Relaxed structures from a DFT study of the recoil ejection of O from the surface of initially bare W(110), then modified (added O: 4.7 per nm²)

They can include metastable forms, forms that only their symmetry keeps from distorting, and reference structures, such as a clean host or a free molecule. Many lattices were held, and may come from another functional. Learned potentials proposed many of the starting structures, and made any amorphous part.

A slab (4 O and 60 W atoms), relaxed in r2SCAN with the first 24 atoms held:
64
Lattice="10.4849 0 0 -3.8127 8.0879 0 0 0 24.1" pbc="T T F"
W 1.43 0.674 2
W 6.672 0.674 2
W -0.953 2.022 2
W 4.289 2.022 2
W 1.906 3.37 2
W 7.149 3.37 2
W -0.477 4.718 2
W 4.766 4.718 2
W -2.86 6.066 2
W 2.383 6.066 2
W 0 7.414 2
W 5.242 7.414 2
W 0 0 4.235
W 5.242 0 4.235
W 2.86 1.348 4.235
W 8.102 1.348 4.235
W 0.477 2.696 4.235
W 5.719 2.696 4.235
W -1.906 4.044 4.235
W 3.336 4.044 4.235
W 0.953 5.392 4.235
W 6.196 5.392 4.235
W -1.43 6.74 4.235
W 3.813 6.74 4.235
W 1.434 0.678 6.473
W 6.671 0.681 6.466
W 4.288 2.017 6.478
W 9.536 2.009 6.459
W 1.905 3.378 6.467
W 7.154 3.369 6.472
W -0.478 4.713 6.471
W 4.774 4.706 6.461
W -2.858 6.078 6.463
W 2.387 6.067 6.475
W 0.007 7.403 6.456
W 5.242 7.412 6.47
W 2.868 1.323 8.678
W 8.113 1.333 8.727
W 0.47 2.689 8.721
W 5.73 2.672 8.721
W 3.35 4.037 8.71
W 8.581 4.019 8.662
W 0.947 5.383 8.71
W 6.196 5.383 8.715
W -1.422 6.729 8.703
W 3.823 6.724 8.67
W -3.807 8.077 8.703
W 1.43 8.074 8.737
W 1.96 3.259 10.804
W -2.77 5.959 10.781
W 6.697 0.5 10.883
W 1.44 0.651 10.916
W 4.262 2.053 10.929
W 9.498 2.088 10.867
W 7.168 3.353 10.92
W -0.472 4.709 10.922
W 4.763 4.778 10.862
W 2.429 5.976 10.896
W 5.239 7.408 10.921
W -0.019 7.459 10.947
O 10.229 0.524 12.06
O 5.044 0.571 12.095
O 5.485 3.273 12.064
O 0.761 5.857 12.08
